Computed properties of MnNi10 (C2/m)

MnNi10 was built from MnPd10 (C2/m; itself a constructed crystal) by replacing Pd by Ni.

Method
We optimised the atoms and lattice with plane-wave PBEsol in VASP, keeping the symmetry. We then ran r2SCAN (VASP) on the result. For comparison we relaxed it with the machine-learned potential PET-OMat-S.

Computing times, on virtual CPUs of a shared Intel Xeon server
Method | k-points | One run
PBEsol (VASP) | 8×5×8 | 3.1 min on 8 CPUs
r2SCAN (VASP) | 8×5×8 | 7.1 min on 12 CPUs
PET-OMat-S | n/a | under 1 s on 1 CPU
One run is the wall time to compute the 11-atom cell from scratch, at fixed geometry with those k-points, plus any analysis of its bands, orbitals and charges, which differs between methods.

The formation energy's elemental references include antiferromagnetic fcc Mn. The density of states is a broadened average over interpolated bands, and can be 20% or more from the value at the Fermi level itself. The spins were started parallel, and another order may lie lower.

Properties
Property | PBEsol | PET-OMat-S | r2SCAN
Formation energy (eV/atom) | −0.023 | −0.036 | n/a
Spin moment per atom (μB) | 0.83 | n/a | 0.94
Volume per atom (Å³) | 10.54 | 10.94 | n/a
Bulk modulus (GPa) | n/a | 180 | n/a
Density of states within 0.4 eV of E_F (states/eV per atom) | 1.44 | n/a | 0.97

It has no band gap in PBEsol, and the states at the Fermi level are mainly Ni d.

Stability
At 0 K, PET-OMat-S finds no imaginary vibration in a supercell of 22 atoms.

Structure
data_MnNi10
_symmetry_space_group_name_H-M 'C2/m'
_symmetry_Int_Tables_number 12
_cell_length_a 12.548
_cell_length_b 3.481
_cell_length_c 5.499
_cell_angle_alpha 90
_cell_angle_beta 105.23
_cell_angle_gamma 90
loop_
_atom_site_label
_atom_site_fract_x
_atom_site_fract_y
_atom_site_fract_z
Mn1 0 0 0
Ni1 0.0918 0 0.454
Ni2 0.8171 0 0.0884
Ni3 0.2741 0 0.3648
Ni4 0.6369 0 0.1845
Ni5 0.454 0 0.2749